Relaxed structures from a DFT study of these cases:
- a 2-atom W cluster on monolayer WS2
- a single W adatom on monolayer WS2
- a 3-atom W cluster on monolayer WS2
- a 4-atom W cluster on monolayer WS2
- a 5-atom W cluster on monolayer WS2
- a 6-atom W cluster on monolayer WS2

They can include metastable forms and reference structures, such as a clean host or a free molecule. Learned potentials proposed many of the starting structures, and made any amorphous part.

A slab (S32W19), relaxed in r2SCAN+rVV10:
51
Lattice="12.6804 0 0 6.3402 10.9816 0 0 0 21.6" pbc="T T F"
S 1.586 0.914 2.004
S 4.75 0.912 1.995
S 7.923 0.919 1.988
S 11.094 0.913 1.996
S 3.174 3.658 1.999
S 6.342 3.659 2
S 9.511 3.66 1.996
S 12.682 3.662 1.996
S 4.761 6.402 1.997
S 7.928 6.405 2
S 11.092 6.406 1.988
S 14.276 6.392 1.991
S 6.345 9.149 1.999
S 12.693 9.145 2.007
S 15.868 9.149 1.991
S 9.509 9.157 1.995
W 9.49 0.007 3.548
W 12.665 5.505 3.549
W 14.286 8.224 3.518
W 6.341 0.005 3.56
W 1.587 2.748 3.563
W 4.757 2.742 3.561
W 7.927 2.743 3.562
W 11.095 2.746 3.556
W 3.186 5.484 3.566
W 6.344 5.488 3.565
W 9.514 5.49 3.562
W 4.769 8.226 3.566
W 7.929 8.236 3.561
W 11.091 8.233 3.56
W 6.338 10.979 3.562
W 9.514 10.979 3.566
S 1.583 0.916 5.124
S 4.76 0.915 5.128
S 7.918 0.914 5.131
S 11.088 0.917 5.115
S 3.176 3.652 5.127
S 6.345 3.657 5.124
S 9.513 3.659 5.123
S 12.675 3.666 5.115
S 4.762 6.402 5.132
S 7.931 6.404 5.124
S 11.093 6.413 5.131
S 14.258 6.378 5.127
S 9.512 9.147 5.128
S 6.35 9.151 5.127
S 15.871 9.171 5.127
S 12.573 9.213 5.247
W 14.217 8.265 6.655
W 12.347 9.352 7.764
W 13.925 8.441 8.974

A slab (S32W19), relaxed in r2SCAN+rVV10:
51
Lattice="12.6804 0 0 6.3402 10.9816 0 0 0 21.6" pbc="T T F"
S 1.589 0.916 1.999
S 4.753 0.915 2.001
S 7.927 0.921 2.008
S 11.095 0.923 2.008
S 12.682 3.649 1.993
S 3.174 3.656 1.997
S 6.344 3.653 1.993
S 9.516 3.655 2.01
S 4.756 6.412 1.987
S 7.942 6.396 2
S 11.095 6.397 1.998
S 14.273 6.409 1.986
S 6.328 9.164 1.981
S 9.516 9.169 1.978
S 12.679 9.151 1.995
S 15.851 9.157 2.003
W 12.703 5.475 3.548
W 11.065 8.24 3.541
W 7.928 8.26 3.519
W 0.004 0.002 3.562
W 3.168 0.003 3.568
W 6.337 -0.001 3.562
W 9.511 0.004 3.569
W 1.587 2.744 3.563
W 4.759 2.744 3.563
W 7.919 2.755 3.57
W 11.106 2.752 3.575
W 3.172 5.492 3.552
W 6.331 5.482 3.554
W 9.518 5.469 3.554
W 4.761 8.234 3.559
W 14.264 8.232 3.559
S 1.586 0.919 5.13
S 4.756 0.915 5.128
S 7.919 0.913 5.128
S 11.103 0.912 5.131
S 3.174 3.663 5.12
S 6.334 3.667 5.135
S 12.693 3.667 5.134
S 4.75 6.403 5.119
S 11.144 6.416 5.138
S 14.275 6.403 5.119
S 6.352 9.149 5.121
S 9.493 9.126 5.139
S 12.669 9.146 5.112
S 15.851 9.148 5.121
S 9.506 3.63 5.183
S 7.84 6.443 5.183
W 9.508 5.655 6.683
W 8.452 7.745 7.283
W 9.752 6.766 8.784

A slab (S32W19, net moment 4 μB), relaxed in r2SCAN+rVV10:
51
Lattice="12.6804 0 0 6.3402 10.9816 0 0 0 21.6" pbc="T T F"
S 4.772 0.908 1.878
S 7.984 0.92 1.941
S 3.118 3.686 1.851
S 6.397 3.682 1.9
S 12.629 3.664 1.917
S 4.764 6.42 1.938
S 11.075 6.399 1.942
S 14.255 6.415 1.93
S 12.659 9.092 1.903
S 1.613 0.895 1.973
S 11.105 0.895 1.999
S 9.522 3.652 1.965
S 7.923 6.414 1.951
S 6.332 9.148 1.964
S 9.518 9.162 1.96
S 15.854 9.168 1.974
W 4.747 2.778 3.379
W 12.7 10.96 3.429
W 3.266 0.026 3.523
W 7.925 2.736 3.506
W 11.105 2.745 3.535
W 14.239 2.797 3.465
W 6.333 5.483 3.502
W 9.505 5.487 3.518
W 12.671 5.488 3.495
W 15.846 5.488 3.471
W 11.105 8.226 3.512
W 14.254 8.232 3.506
W 17.426 8.228 3.531
W 7.913 8.251 3.504
W 6.357 10.956 3.516
W 15.849 10.973 3.56
S 3.183 3.637 5.011
S 7.834 0.928 5.105
S 1.662 1.069 5.07
S 6.296 3.588 5.062
S 9.499 3.656 5.08
S 12.684 3.68 5.075
S 4.737 6.377 5.064
S 7.915 6.397 5.066
S 11.099 6.393 5.071
S 14.266 6.393 5.054
S 9.523 9.146 5.085
S 15.832 9.127 5.096
S 12.657 9.172 5.055
S 11.121 0.921 5.161
S 6.352 9.078 5.17
W 5.107 1.171 5.41
W 3.157 0.062 6.485
W 6.725 10.977 6.52
S 4.736 0.958 7.829

A slab (S32W19), relaxed in PBEsol:
51
Lattice="12.5852 0 0 6.2926 10.8991 0 0 0 21.4378" pbc="T T F"
S 4.708 0.878 1.946
S 3.133 3.639 1.933
S 6.275 3.63 1.936
S 12.591 3.645 1.942
S 1.561 0.89 1.961
S 7.855 0.9 1.971
S 11.006 0.893 1.964
S 9.434 3.633 1.984
S 4.708 6.376 1.95
S 7.869 6.353 1.979
S 11.019 6.363 1.962
S 14.153 6.371 1.967
S 6.299 9.074 1.982
S 9.426 9.061 1.979
S 12.58 9.08 1.977
S 15.727 9.102 1.985
W 6.275 0.005 3.537
W 9.437 0.026 3.55
W 1.575 2.723 3.509
W 4.693 2.703 3.493
W 7.837 2.72 3.492
W 11.041 2.718 3.517
W 3.145 5.448 3.519
W 6.277 5.441 3.507
W 12.586 5.449 3.531
W 9.464 5.451 3.549
W 11.009 8.172 3.546
W 14.157 8.182 3.544
W 17.301 8.178 3.539
W 9.431 10.889 3.533
W 18.869 10.896 3.544
W 7.862 8.163 3.558
S 1.571 0.914 5.092
S 4.701 0.916 5.095
S 11.015 0.925 5.117
S 3.143 3.626 5.076
S 6.232 3.644 5.072
S 12.612 3.624 5.09
S 7.861 6.286 5.127
S 4.713 6.353 5.091
S 11.027 6.365 5.121
S 14.164 6.353 5.095
S 6.284 9.082 5.116
S 9.436 9.084 5.114
S 12.582 9.089 5.109
S 15.731 9.095 5.108
S 7.838 0.918 5.154
S 9.679 3.724 5.248
W 7.97 2.979 6.535
W 7.627 5.232 7.378
W 9.666 4.385 7.564

A slab (S32W19), relaxed in rev-vdW-DF2:
51
Lattice="12.6932 0 0 6.3466 10.9926 0 0 0 21.6218" pbc="T T F"
S 1.574 0.903 1.983
S 4.747 0.889 1.962
S 7.924 0.905 1.983
S 11.101 0.908 1.987
S 3.158 3.672 1.957
S 6.326 3.663 1.955
S 9.519 3.667 2.005
S 12.698 3.676 1.97
S 4.748 6.43 1.977
S 7.94 6.408 2.006
S 11.111 6.41 1.989
S 14.276 6.422 1.992
S 6.352 9.149 2.006
S 9.502 9.139 1.998
S 12.691 9.154 1.993
S 15.865 9.174 2.006
W 1.59 2.747 3.544
W 4.73 2.725 3.521
W 7.909 2.738 3.509
W 6.333 5.489 3.539
W 6.33 0.002 3.558
W 9.516 0.025 3.574
W 11.132 2.747 3.553
W 3.173 5.494 3.555
W 9.542 5.492 3.591
W 12.696 5.495 3.568
W 7.93 8.234 3.591
W 11.104 8.245 3.569
W 17.451 8.247 3.575
W 14.279 8.252 3.574
W 9.511 10.982 3.558
W 19.031 10.99 3.572
S 1.585 0.918 5.13
S 4.743 0.918 5.127
S 3.174 3.655 5.119
S 6.295 3.666 5.095
S 12.721 3.654 5.133
S 4.757 6.406 5.134
S 14.286 6.41 5.138
S 12.687 9.17 5.143
S 15.864 9.176 5.147
S 7.905 0.924 5.185
S 11.108 0.929 5.155
S 7.923 6.347 5.173
S 11.123 6.432 5.155
S 6.339 9.164 5.157
S 9.52 9.163 5.152
S 9.753 3.761 5.302
W 8.036 3.005 6.612
W 7.708 5.245 7.485
W 9.745 4.357 7.691

A slab (S32W19), relaxed in PBEsol:
51
Lattice="12.5852 0 0 6.2926 10.8991 0 0 0 21.4378" pbc="T T F"
S 1.575 0.907 1.973
S 4.713 0.906 1.962
S 7.862 0.913 1.954
S 11.012 0.906 1.963
S 3.151 3.632 1.969
S 6.295 3.632 1.97
S 9.438 3.634 1.966
S 12.587 3.635 1.963
S 14.172 6.345 1.961
S 4.723 6.356 1.969
S 7.868 6.356 1.97
S 11.006 6.358 1.954
S 6.296 9.079 1.969
S 9.438 9.089 1.962
S 12.597 9.076 1.971
S 15.749 9.077 1.961
W 6.294 0.003 3.53
W 9.418 0.006 3.519
W 1.575 2.728 3.535
W 4.722 2.721 3.535
W 7.867 2.721 3.537
W 11.011 2.725 3.527
W 3.16 5.443 3.544
W 6.296 5.448 3.54
W 9.443 5.45 3.537
W 12.569 5.464 3.519
W 4.733 8.166 3.544
W 7.871 8.174 3.535
W 11.01 8.172 3.53
W 14.175 8.164 3.495
W 6.291 10.896 3.535
W 9.444 10.896 3.539
S 1.572 0.909 5.1
S 4.727 0.905 5.105
S 7.858 0.902 5.109
S 11.003 0.91 5.09
S 3.152 3.621 5.106
S 6.297 3.629 5.103
S 9.443 3.631 5.1
S 12.579 3.639 5.09
S 14.148 6.327 5.104
S 4.726 6.354 5.113
S 7.871 6.356 5.103
S 11.013 6.368 5.109
S 6.306 9.084 5.106
S 9.446 9.077 5.105
S 15.753 9.106 5.104
S 12.472 9.148 5.222
W 14.112 8.202 6.613
W 12.238 9.288 7.737
W 13.827 8.371 8.933

A slab (S32W19), relaxed in rev-vdW-DF2:
51
Lattice="12.6932 0 0 6.3466 10.9926 0 0 0 21.6218" pbc="T T F"
S 1.588 0.915 1.995
S 4.755 0.913 1.985
S 7.929 0.92 1.977
S 11.106 0.914 1.986
S 3.178 3.661 1.99
S 6.349 3.663 1.992
S 9.519 3.665 1.988
S 12.694 3.666 1.986
S 4.765 6.41 1.988
S 7.936 6.411 1.992
S 11.101 6.414 1.977
S 14.291 6.398 1.98
S 6.351 9.158 1.99
S 9.52 9.166 1.985
S 12.705 9.154 1.996
S 15.884 9.158 1.98
W 9.499 0.007 3.549
W 12.677 5.511 3.549
W 14.3 8.233 3.521
W 6.348 0.004 3.564
W 4.763 2.745 3.565
W 7.935 2.745 3.567
W 11.106 2.749 3.559
W 1.588 2.751 3.566
W 3.188 5.489 3.571
W 6.35 5.495 3.569
W 9.523 5.496 3.567
W 4.773 8.235 3.571
W 7.938 8.244 3.565
W 11.104 8.241 3.564
W 6.345 10.99 3.566
W 9.525 10.99 3.57
S 1.585 0.917 5.14
S 4.766 0.916 5.144
S 7.926 0.913 5.15
S 11.098 0.918 5.131
S 3.179 3.655 5.144
S 6.351 3.661 5.142
S 9.523 3.662 5.14
S 12.688 3.671 5.131
S 4.766 6.409 5.15
S 7.938 6.411 5.142
S 11.106 6.42 5.15
S 14.271 6.382 5.14
S 6.358 9.161 5.144
S 9.523 9.156 5.144
S 15.889 9.184 5.14
S 12.586 9.222 5.265
W 14.242 8.267 6.682
W 12.369 9.353 7.826
W 13.975 8.426 9.017

A slab (S32W20), relaxed in r2SCAN+rVV10:
52
Lattice="12.6804 0 0 6.3402 10.9816 0 0 0 21.6" pbc="T T F"
S 1.584 0.925 1.988
S 4.768 0.938 1.992
S 7.927 0.934 2.012
S 11.086 0.938 1.996
S 3.164 3.654 2.009
S 6.341 3.671 2.022
S 9.512 3.673 2.025
S 12.69 3.657 2.012
S 4.761 6.377 1.988
S 7.926 6.401 2.029
S 11.088 6.377 1.986
S 14.263 6.403 1.995
S 6.335 9.159 1.981
S 9.516 9.161 1.982
S 12.698 9.165 1.978
S 15.835 9.164 1.979
W 3.163 0.023 3.538
W 12.684 0.019 3.54
W 11.123 8.214 3.514
W 17.408 8.217 3.517
W 6.337 0.003 3.559
W 9.513 0.002 3.56
W 1.586 2.727 3.564
W 4.75 2.752 3.575
W 7.924 2.757 3.583
W 11.101 2.753 3.578
W 6.338 5.491 3.588
W 9.513 5.495 3.591
W 12.678 5.491 3.56
W 15.845 5.489 3.558
W 7.923 8.244 3.553
W 14.265 8.239 3.552
S 4.751 0.911 5.121
S 7.926 0.913 5.125
S 11.1 0.91 5.122
S 3.159 3.66 5.134
S 6.336 3.66 5.15
S 12.693 3.66 5.137
S 4.74 6.415 5.123
S 11.109 6.418 5.128
S 14.265 6.408 5.118
S 6.297 9.144 5.059
S 9.556 9.145 5.055
S 12.673 9.149 5.114
S 15.857 9.149 5.115
S 1.585 0.797 5.231
S 9.516 3.66 5.151
S 7.925 6.442 5.209
W 7.931 7.671 7.433
W 6.057 9.043 7.382
W 9.797 9.057 7.376
W 7.924 10.426 7.454

A slab (S32W20), relaxed in r2SCAN+rVV10:
52
Lattice="12.6804 0 0 6.3402 10.9816 0 0 0 21.6" pbc="T T F"
S 1.597 0.912 2.019
S 4.757 0.916 2.024
S 7.918 0.92 1.989
S 11.107 0.91 1.986
S 3.171 3.644 2.007
S 12.694 3.629 1.968
S 6.341 3.652 1.989
S 9.509 3.66 1.984
S 4.766 6.411 1.994
S 7.927 6.418 1.986
S 11.075 6.433 1.968
S 14.282 6.416 2.004
S 6.339 9.151 2.006
S 9.513 9.163 2.019
S 12.667 9.16 2.007
S 15.86 9.159 1.994
W 9.507 0.022 3.546
W 11.099 2.74 3.543
W 3.196 5.467 3.54
W 6.357 5.477 3.546
W 9.508 5.497 3.543
W 12.64 5.468 3.506
W 14.258 8.27 3.54
W 3.174 0.002 3.589
W 6.362 0.004 3.571
W 12.677 0.002 3.566
W 7.926 2.746 3.558
W 4.769 2.762 3.571
W 14.26 2.75 3.571
W 7.925 8.232 3.566
W 11.097 8.229 3.571
W 17.418 8.226 3.557
S 1.578 0.918 5.135
S 4.775 0.927 5.135
S 7.943 0.925 5.128
S 11.093 0.925 5.118
S 6.357 3.671 5.128
S 9.519 3.666 5.103
S 12.665 3.667 5.109
S 14.136 6.331 5.147
S 4.782 6.397 5.142
S 7.932 6.399 5.118
S 11.093 6.39 5.109
S 6.334 9.148 5.121
S 9.509 9.143 5.135
S 15.856 9.179 5.142
S 3.188 3.646 5.198
S 12.677 9.174 5.198
W 15.738 5.647 6.63
W 14.345 8.061 6.63
W 16.186 7.515 8.249
W 14.232 6.387 8.429

A slab (S32W20, net moment 2 μB), relaxed in r2SCAN+rVV10:
52
Lattice="12.6804 0 0 6.3402 10.9816 0 0 0 21.6" pbc="T T F"
S 1.577 0.91 2.004
S 4.767 0.892 1.953
S 7.953 0.926 1.989
S 11.111 0.914 2.023
S 3.156 3.682 1.953
S 6.34 3.661 2.022
S 9.502 3.655 2.023
S 12.658 3.663 1.99
S 4.779 6.424 1.989
S 7.916 6.401 2.023
S 11.081 6.397 2.008
S 14.256 6.415 1.98
S 9.501 9.13 1.99
S 12.684 9.138 1.98
S 6.347 9.166 2.023
S 15.862 9.158 2.001
W 4.715 2.722 3.514
W 14.261 2.763 3.533
W 15.86 5.522 3.525
W 9.523 10.969 3.533
W 12.712 10.974 3.525
W 0.008 0.005 3.595
W 9.517 -0.001 3.571
W 7.924 2.724 3.58
W 11.095 2.746 3.58
W 6.321 5.5 3.581
W 9.501 5.485 3.585
W 12.68 5.489 3.558
W 4.758 8.242 3.571
W 7.926 8.235 3.58
W 11.094 8.237 3.558
W 14.27 8.239 3.553
S 4.771 0.884 5.075
S 7.923 0.898 5.135
S 11.095 0.917 5.149
S 3.151 3.69 5.075
S 9.502 3.654 5.149
S 12.692 3.665 5.127
S 4.739 6.412 5.136
S 7.916 6.402 5.149
S 11.101 6.409 5.128
S 14.274 6.406 5.114
S 6.342 9.15 5.149
S 15.848 9.15 5.131
S 9.52 9.159 5.127
S 12.685 9.158 5.114
S 1.643 0.949 5.173
S 6.277 3.623 5.172
W 4.625 1.098 7.449
W 3.263 3.458 7.449
W 5.582 3.223 7.534
W 2.316 1.339 7.577

A slab (S32W20), relaxed in r2SCAN+rVV10:
52
Lattice="12.6804 0 0 6.3402 10.9816 0 0 0 21.6" pbc="T T F"
S 1.589 0.912 2.012
S 4.737 0.927 1.984
S 7.934 0.921 1.984
S 11.105 0.91 2.007
S 9.509 3.65 1.984
S 12.687 3.647 1.995
S 3.165 3.665 2.003
S 6.336 3.662 1.993
S 4.748 6.408 2.003
S 7.905 6.415 1.983
S 11.091 6.396 1.992
S 14.267 6.405 2.004
S 9.516 9.148 2.021
S 6.344 9.15 2.011
S 12.688 9.159 1.993
S 15.866 9.153 1.995
W 6.331 0.031 3.532
W 9.478 5.484 3.531
W 3.18 0.007 3.57
W 1.586 2.744 3.571
W 4.752 2.749 3.558
W 7.926 2.745 3.554
W 11.097 2.747 3.56
W 6.335 5.491 3.558
W 12.681 5.476 3.552
W 15.849 5.491 3.563
W 4.757 8.236 3.571
W 7.923 8.225 3.569
W 11.113 8.226 3.556
W 14.28 8.243 3.553
W 6.349 10.977 3.576
W 15.851 10.979 3.56
S 1.592 0.914 5.14
S 4.763 0.926 5.127
S 7.919 0.917 5.116
S 11.093 0.917 5.125
S 3.174 3.664 5.132
S 6.34 3.66 5.119
S 9.505 3.666 5.116
S 12.678 3.659 5.13
S 4.753 6.401 5.131
S 7.919 6.394 5.126
S 11.075 6.371 5.104
S 6.345 9.146 5.14
S 12.701 9.185 5.104
S 15.852 9.155 5.131
S 14.234 6.425 5.175
S 9.538 9.135 5.181
W 11.193 6.615 7.463
W 13.516 6.82 7.5
W 10.237 8.753 7.487
W 12.571 8.95 7.463

A slab (S32W20), relaxed in r2SCAN+rVV10:
52
Lattice="12.6804 0 0 6.3402 10.9816 0 0 0 21.6" pbc="T T F"
S 1.595 0.912 2.017
S 4.755 0.915 2.021
S 7.918 0.92 1.988
S 11.108 0.912 1.986
S 3.172 3.642 2.007
S 12.694 3.63 1.968
S 6.341 3.651 1.988
S 9.51 3.66 1.984
S 4.767 6.407 1.992
S 7.929 6.418 1.986
S 11.076 6.433 1.968
S 14.282 6.415 2.004
S 6.338 9.15 2.006
S 9.513 9.161 2.017
S 12.666 9.162 2.007
S 15.858 9.161 1.992
W 9.508 0.023 3.546
W 11.101 2.742 3.544
W 3.195 5.469 3.539
W 6.359 5.477 3.546
W 9.51 5.497 3.544
W 12.643 5.469 3.508
W 14.259 8.269 3.539
W 3.173 0.002 3.586
W 6.357 0.008 3.574
W 12.679 0.002 3.566
W 7.927 2.746 3.558
W 14.262 2.748 3.571
W 4.771 2.756 3.574
W 7.926 8.233 3.566
W 11.096 8.232 3.57
W 17.415 8.224 3.553
S 1.578 0.917 5.138
S 4.771 0.924 5.137
S 7.942 0.926 5.13
S 11.094 0.925 5.119
S 6.358 3.669 5.13
S 9.52 3.666 5.105
S 12.666 3.667 5.112
S 4.78 6.392 5.14
S 7.933 6.4 5.119
S 11.094 6.39 5.112
S 6.33 9.145 5.12
S 9.508 9.144 5.138
S 15.851 9.18 5.14
S 3.191 3.649 5.193
S 14.135 6.331 5.157
S 12.681 9.175 5.193
W 15.744 5.648 6.637
W 14.348 8.065 6.637
W 16.233 7.542 8.204
W 14.285 6.417 8.465

A slab (S32W20, net moment 2 μB), relaxed in r2SCAN+rVV10:
52
Lattice="12.6804 0 0 6.3402 10.9816 0 0 0 21.6" pbc="T T F"
S 14.27 6.277 1.834
S 15.961 9.212 1.833
S 1.643 0.883 1.947
S 11.138 0.914 1.942
S 3.212 3.616 1.921
S 6.379 3.642 1.93
S 12.704 3.622 1.942
S 4.8 6.379 1.897
S 7.962 6.382 1.929
S 6.401 9.136 1.918
S 12.695 9.142 1.927
S 4.809 0.863 1.987
S 7.942 0.903 1.973
S 9.539 3.643 1.956
S 11.116 6.396 1.971
S 9.584 9.131 1.988
W 14.376 8.172 3.274
W 1.625 2.72 3.501
W 4.806 2.744 3.495
W 7.941 2.748 3.516
W 11.125 2.728 3.517
W 3.203 5.469 3.455
W 6.369 5.475 3.492
W 9.517 5.476 3.514
W 12.706 5.464 3.49
W 4.789 8.22 3.451
W 7.952 8.194 3.494
W 6.382 10.96 3.497
W 9.55 10.958 3.539
W 15.885 10.973 3.49
W 11.192 8.202 3.557
W 12.758 10.915 3.557
S 3.204 3.664 5.047
S 4.769 6.401 5.025
S 14.28 6.441 4.992
S 6.353 9.12 5.045
S 15.826 9.12 4.992
S 1.605 0.901 5.076
S 4.786 0.923 5.085
S 7.967 0.91 5.132
S 11.137 0.886 5.061
S 9.537 3.646 5.081
S 12.724 3.639 5.063
S 6.362 3.664 5.075
S 7.936 6.386 5.075
S 11.121 6.371 5.132
S 9.519 9.121 5.085
W 13.256 8.82 5.558
W 11.185 8.331 6.66
W 12.644 10.86 6.659
W 12.992 8.972 8.204
S 10.996 10.125 8.29

A slab (S32W20), relaxed in PBEsol:
52
Lattice="12.5852 0 0 6.2926 10.8991 0 0 0 21.4378" pbc="T T F"
S 4.732 0.884 1.931
S 3.132 3.656 1.931
S 14.146 6.368 1.943
S 12.588 9.067 1.943
S 1.57 0.907 1.973
S 7.899 0.922 1.953
S 11.034 0.909 1.991
S 6.282 3.627 1.999
S 9.428 3.627 1.99
S 12.563 3.637 1.96
S 10.996 6.349 1.978
S 4.748 6.379 1.953
S 7.855 6.351 1.99
S 6.304 9.101 1.991
S 9.431 9.061 1.96
S 15.745 9.091 1.966
W 9.447 0.001 3.542
W 4.663 2.692 3.495
W 14.154 2.749 3.513
W 12.587 5.449 3.531
W 15.74 5.489 3.49
W 4.724 8.181 3.542
W 11.013 8.176 3.531
W 14.161 8.176 3.522
W 9.458 10.884 3.513
W 12.624 10.887 3.49
W 0.014 0.008 3.568
W 7.863 2.699 3.551
W 11.011 2.729 3.553
W 9.427 5.443 3.557
W 6.269 5.46 3.551
W 7.869 8.171 3.553
S 1.637 0.945 5.14
S 4.746 0.853 5.08
S 7.861 0.886 5.111
S 11.012 0.91 5.123
S 6.218 3.59 5.141
S 9.428 3.626 5.125
S 12.597 3.64 5.107
S 3.112 3.683 5.08
S 4.698 6.365 5.111
S 7.854 6.352 5.125
S 11.019 6.362 5.103
S 14.171 6.357 5.088
S 6.295 9.082 5.123
S 9.451 9.089 5.107
S 12.591 9.094 5.088
S 15.729 9.081 5.104
W 4.598 1.074 7.379
W 3.229 3.446 7.379
W 2.288 1.322 7.499
W 5.552 3.205 7.459

A slab (S32W20), relaxed in rev-vdW-DF2:
52
Lattice="12.6932 0 0 6.3466 10.9926 0 0 0 21.6218" pbc="T T F"
S 1.585 0.915 1.996
S 4.773 0.892 1.955
S 7.964 0.928 1.974
S 11.127 0.917 2.011
S 3.159 3.687 1.955
S 6.336 3.658 2.02
S 9.51 3.659 2.012
S 12.673 3.668 1.983
S 4.786 6.433 1.974
S 7.924 6.406 2.012
S 11.091 6.404 2
S 14.268 6.422 1.966
S 9.513 9.141 1.983
S 12.696 9.146 1.966
S 6.358 9.178 2.011
S 15.88 9.168 1.987
W 4.706 2.717 3.527
W 14.276 2.771 3.546
W 15.874 5.536 3.522
W 9.538 10.978 3.546
W 12.732 10.98 3.522
W 0.012 0.007 3.595
W 9.529 0.001 3.57
W 7.931 2.723 3.58
W 11.105 2.752 3.582
W 6.324 5.507 3.58
W 9.508 5.49 3.588
W 12.695 5.497 3.562
W 7.936 8.241 3.582
W 11.108 8.246 3.562
W 14.283 8.246 3.552
W 4.765 8.252 3.57
S 4.786 0.863 5.118
S 7.933 0.894 5.149
S 3.14 3.713 5.118
S 12.702 3.672 5.146
S 4.741 6.423 5.149
S 11.113 6.416 5.143
S 14.291 6.414 5.129
S 9.531 9.164 5.146
S 12.7 9.169 5.129
S 15.865 9.16 5.142
S 1.645 0.95 5.179
S 11.107 0.918 5.161
S 6.277 3.624 5.179
S 9.509 3.657 5.164
S 7.921 6.407 5.164
S 6.348 9.16 5.161
W 4.64 1.09 7.449
W 3.264 3.474 7.449
W 5.598 3.233 7.54
W 2.32 1.34 7.587

A slab (S32W20), relaxed in PBEsol:
52
Lattice="12.5852 0 0 6.2926 10.8991 0 0 0 21.4378" pbc="T T F"
S 12.6 3.599 1.933
S 10.99 6.387 1.933
S 1.583 0.906 1.982
S 4.721 0.909 1.99
S 7.857 0.911 1.958
S 11.023 0.904 1.953
S 3.15 3.618 1.977
S 6.291 3.624 1.958
S 9.437 3.632 1.953
S 4.729 6.358 1.964
S 7.868 6.369 1.953
S 14.179 6.37 1.98
S 6.29 9.081 1.973
S 9.442 9.093 1.982
S 12.574 9.094 1.977
S 15.736 9.091 1.964
W 6.311 0.006 3.549
W 9.436 0.022 3.522
W 12.583 0.003 3.537
W 4.734 2.738 3.549
W 7.867 2.725 3.531
W 11.018 2.721 3.515
W 14.156 2.728 3.542
W 3.174 5.427 3.52
W 6.31 5.436 3.522
W 12.544 5.426 3.476
W 9.439 5.456 3.515
W 7.867 8.171 3.536
W 11.013 8.171 3.542
W 14.152 8.209 3.52
W 17.285 8.163 3.527
W 3.149 0.002 3.557
S 1.565 0.91 5.112
S 4.734 0.916 5.113
S 7.883 0.918 5.11
S 11.011 0.92 5.095
S 6.31 3.643 5.11
S 9.448 3.638 5.081
S 12.573 3.641 5.088
S 4.75 6.35 5.123
S 11.013 6.343 5.088
S 14.018 6.277 5.124
S 7.875 6.351 5.095
S 6.285 9.078 5.095
S 9.437 9.075 5.112
S 15.74 9.113 5.123
S 3.166 3.614 5.174
S 12.579 9.109 5.174
W 15.627 5.594 6.6
W 14.231 8.011 6.6
W 16.128 7.495 8.156
W 14.178 6.369 8.435

A slab (S32W20), relaxed in rev-vdW-DF2:
52
Lattice="12.6932 0 0 6.3466 10.9926 0 0 0 21.6218" pbc="T T F"
S 1.598 0.915 2.006
S 4.761 0.917 2.013
S 7.924 0.921 1.978
S 11.118 0.913 1.974
S 3.176 3.647 1.998
S 12.709 3.632 1.956
S 6.347 3.654 1.978
S 9.518 3.663 1.975
S 4.77 6.414 1.984
S 7.936 6.424 1.974
S 11.087 6.442 1.956
S 14.3 6.424 2.003
S 6.342 9.158 1.995
S 9.524 9.171 2.006
S 12.68 9.171 1.998
S 15.873 9.168 1.984
W 9.518 0.024 3.549
W 11.112 2.744 3.545
W 3.202 5.472 3.549
W 6.366 5.483 3.549
W 9.519 5.503 3.545
W 12.652 5.473 3.508
W 14.273 8.282 3.549
W 3.176 0.002 3.589
W 6.366 0.007 3.578
W 12.69 0.003 3.566
W 7.934 2.749 3.563
W 4.776 2.762 3.578
W 14.276 2.751 3.574
W 7.934 8.241 3.566
W 11.107 8.24 3.574
W 17.432 8.232 3.559
S 7.952 0.926 5.149
S 11.105 0.926 5.134
S 6.364 3.675 5.149
S 9.53 3.67 5.121
S 12.678 3.67 5.129
S 7.941 6.406 5.134
S 11.104 6.396 5.129
S 6.34 9.156 5.135
S 1.578 0.917 5.153
S 4.776 0.925 5.153
S 3.195 3.645 5.215
S 14.147 6.335 5.162
S 4.79 6.401 5.159
S 9.516 9.152 5.153
S 12.687 9.188 5.215
S 15.872 9.192 5.159
W 15.758 5.647 6.666
W 14.356 8.075 6.666
W 16.26 7.556 8.236
W 14.297 6.422 8.508

A slab (S32W21), relaxed in r2SCAN+rVV10:
53
Lattice="12.6804 0 0 6.3402 10.9816 0 0 0 21.6" pbc="T T F"
S 1.586 0.916 2.026
S 4.741 0.918 1.997
S 7.933 0.914 1.994
S 11.104 0.914 2.021
S 3.164 3.647 1.999
S 9.508 3.64 1.974
S 12.684 3.648 2.017
S 6.334 3.657 1.988
S 4.758 6.413 1.994
S 7.906 6.414 1.973
S 11.084 6.399 1.972
S 14.28 6.405 1.983
S 6.343 9.159 2.02
S 9.501 9.161 2.015
S 12.688 9.164 1.981
S 15.867 9.161 1.997
W 6.335 0.019 3.546
W 3.184 5.477 3.548
W 9.476 5.471 3.52
W 12.682 5.501 3.536
W 11.106 8.232 3.534
W 14.277 8.243 3.544
W 0.007 0.004 3.593
W 3.175 0.009 3.58
W 9.51 0 3.572
W 1.595 2.745 3.582
W 4.756 2.746 3.561
W 7.923 2.748 3.551
W 11.076 2.755 3.567
W 6.341 5.487 3.551
W 4.755 8.236 3.572
W 7.924 8.214 3.565
S 4.766 0.924 5.134
S 7.918 0.922 5.124
S 11.088 0.926 5.142
S 3.184 3.665 5.136
S 6.342 3.662 5.121
S 9.495 3.675 5.124
S 4.758 6.396 5.124
S 7.93 6.386 5.124
S 11.066 6.39 5.079
S 14.273 6.409 5.115
S 6.347 9.139 5.142
S 15.846 9.149 5.137
S 12.686 9.158 5.114
S 1.593 0.918 5.16
S 12.67 3.688 5.176
S 9.529 9.129 5.173
W 11.188 6.465 7.417
W 12.625 4.551 7.494
W 13.823 6.513 7.482
W 10.249 8.667 7.49
W 12.549 8.721 7.481
